Relaxed point defects in Hf2N3 (Ia-3)

Each is one defect in a periodic cell, named by the atoms that it adds and removes. Nearby atoms may have rearranged, and its site needn't be the most stable one. Unless it was free, the lattice is the bulk crystal's, which may come from another functional.

One interstitial H atom (HHf16N24), relaxed in r2SCAN with the lattice free:
41
Lattice="-5.0336 -5.0331 -5.0473 0.0208 -10.0644 -10.1172 10.0655 -0.0171 10.1135" pbc="T T T"
Hf -2.497 -12.57 -12.626
N -3.458 -11.244 -11.177
Hf -0.018 -12.59 -9.647
N -1.561 -11.247 -8.985
N 1.226 -11.129 -8.547
N -3.803 -8.953 -8.524
Hf 2.538 -12.552 -7.562
Hf -0.309 -10.041 -7.559
N 1.233 -8.96 -6.596
N -4.014 -6.623 -6.3
N 3.511 -11.252 -6.114
N -1.545 -8.824 -6.127
Hf 0.014 -7.513 -5.385
Hf 2.541 -9.697 -5.047
Hf -2.516 -5.342 -5.025
N 6.12 -11.602 -3.823
N 1.078 -8.464 -3.824
N -1.064 -6.566 -3.81
N 3.829 -8.967 -3.461
Hf 5.388 -10.058 -2.493
Hf 2.517 -7.521 -2.489
Hf -0.324 -5.007 -2.5
H 0.345 -2.227 -1.714
N 1.222 -6.071 -1.524
N 6.121 -8.487 -1.193
N 3.981 -6.559 -1.189
N -1.054 -3.439 -1.189
Hf 7.567 -9.721 0.014
Hf 2.526 -5.329 0.026
Hf 5.047 -7.534 0.357
N 6.603 -6.211 1.077
N 1.555 -3.812 1.129
N 9.045 -8.511 1.217
N 3.833 -6.088 1.588
Hf 7.646 -7.529 2.482
Hf 5.375 -4.96 2.511
N 8.853 -6.082 3.526
N 3.816 -3.948 3.511
N 6.583 -3.83 3.979
Hf 5.048 -2.503 4.734
N 8.511 -3.824 6.139
